Relaxed crystal structures

Ta2Fe3Ni (P63/mmc), relaxed in r2SCAN:
{"group": "P6_3/mmc", "cell": {"a": 4.783, "c": 7.932}, "sites": [["Ta", "4f", "1/3", "2/3", 0.0606], ["Ni", "2a", 0, 0, 0], ["Fe", "6h", 0.8308, 0.6616, 0.25]]}

Ta2Fe3Co (P63/mmc), relaxed in r2SCAN:
{"group": "P6_3/mmc", "cell": {"a": 4.849, "c": 7.864}, "sites": [["Ta", "4f", "1/3", "2/3", 0.0561], ["Co", "2a", 0, 0, 0], ["Fe", "6h", 0.8309, 0.6618, 0.25]]}

Ta2Fe3P (P63/mmc), relaxed in r2SCAN:
{"group": "P6_3/mmc", "cell": {"a": 4.783, "c": 7.852}, "sites": [["Ta", "4f", "1/3", "2/3", 0.0625], ["P", "2a", 0, 0, 0], ["Fe", "6h", 0.8309, 0.6618, 0.25]]}

Hf2MnFe3 (P63/mmc), relaxed in r2SCAN:
{"group": "P6_3/mmc", "cell": {"a": 4.957, "c": 8.265}, "sites": [["Hf", "4f", "1/3", "2/3", 0.0635], ["Mn", "2a", 0, 0, 0], ["Fe", "6h", 0.832, 0.664, 0.25]]}

Ta2Fe3Co (P63/mmc), relaxed in PBE:
{"group": "P6_3/mmc", "cell": {"a": 4.754, "c": 7.917}, "sites": [["Ta", "4f", "1/3", "2/3", 0.0653], ["Co", "2a", 0, 0, 0], ["Fe", "6h", 0.8308, 0.6616, 0.25]]}
